Relaxed structures from a DFT study of a free-standing 1.78 nm thick (111) film of Ir (Fm-3m); 8 atomic layers, with 7.8 N atoms/nm² adsorbed in an ordered layer on the top face

They can include metastable forms, forms that only their symmetry keeps from distorting, and reference structures, such as a clean host or a free molecule. Many lattices were held, and may come from another functional.

A film (16 Ir and 1 N atoms), relaxed in PBEsol:
17
Lattice="4.0861 2.3591 0 -1.362 2.3591 0 0 0 30.6" pbc="T T F"
Ir 0.046 3.157 7.649
Ir 2.77 3.156 7.647
Ir -1.311 2.371 9.806
Ir 1.415 2.372 9.807
Ir 0.054 1.583 12.003
Ir 1.416 3.942 12.006
Ir 0.06 3.155 14.219
Ir 2.781 3.154 14.219
Ir -1.306 2.366 16.421
Ir 1.419 2.366 16.432
Ir 0.067 1.586 18.638
Ir 1.427 3.944 18.642
Ir 0.072 3.163 20.809
Ir 2.793 3.162 20.827
Ir 1.369 2.344 23.071
Ir 2.672 4.67 23.157
N 0.075 1.598 24.281

A film (16 Ir and 1 N atoms), relaxed in PBEsol:
17
Lattice="4.0861 2.3591 0 -1.362 2.3591 0 0 0 30.6" pbc="T T F"
Ir 1.341 0.807 7.632
Ir 2.704 3.167 7.633
Ir 1.343 2.381 9.79
Ir 4.065 2.38 9.793
Ir -0.02 1.595 11.991
Ir 2.705 1.595 11.987
Ir 1.343 0.809 14.201
Ir 2.702 3.166 14.203
Ir 1.342 2.381 16.406
Ir 4.062 2.379 16.409
Ir -0.016 1.596 18.615
Ir 2.706 1.595 18.635
Ir 1.332 0.802 20.775
Ir 2.697 3.163 20.84
Ir 4.048 2.371 23.044
Ir 1.379 2.402 23.098
N 1.264 0.763 24.24

A film (16 Ir and 1 N atoms), relaxed in r2SCAN:
17
Lattice="4.0861 2.3591 0 -1.362 2.3591 0 0 0 30.6" pbc="T T F"
Ir 1.342 0.808 7.567
Ir 2.705 3.168 7.569
Ir 1.342 2.381 9.741
Ir 4.064 2.38 9.745
Ir -0.021 1.594 11.958
Ir 2.703 1.594 11.957
Ir 1.341 0.807 14.185
Ir 2.7 3.165 14.191
Ir 1.34 2.38 16.408
Ir 4.062 2.378 16.414
Ir -0.016 1.597 18.633
Ir 2.706 1.596 18.658
Ir 1.334 0.803 20.807
Ir 2.697 3.163 20.881
Ir 4.055 2.374 23.102
Ir 1.383 2.404 23.165
N 1.259 0.76 24.312

A film (16 Ir and 1 N atoms), relaxed in r2SCAN:
17
Lattice="4.0861 2.3591 0 -1.362 2.3591 0 0 0 30.6" pbc="T T F"
Ir 0.007 3.146 7.557
Ir 2.73 3.145 7.555
Ir -1.352 2.361 9.731
Ir 1.37 2.36 9.731
Ir 0.01 1.575 11.947
Ir 1.373 3.934 11.943
Ir 0.01 3.148 14.177
Ir 2.737 3.149 14.174
Ir -1.35 2.362 16.406
Ir 1.37 2.36 16.394
Ir 0.023 1.582 18.636
Ir 1.388 3.943 18.622
Ir 0.028 3.158 20.838
Ir 2.75 3.157 20.81
Ir 2.656 4.675 23.089
Ir 1.234 2.281 23.205
N 1.386 3.942 24.323
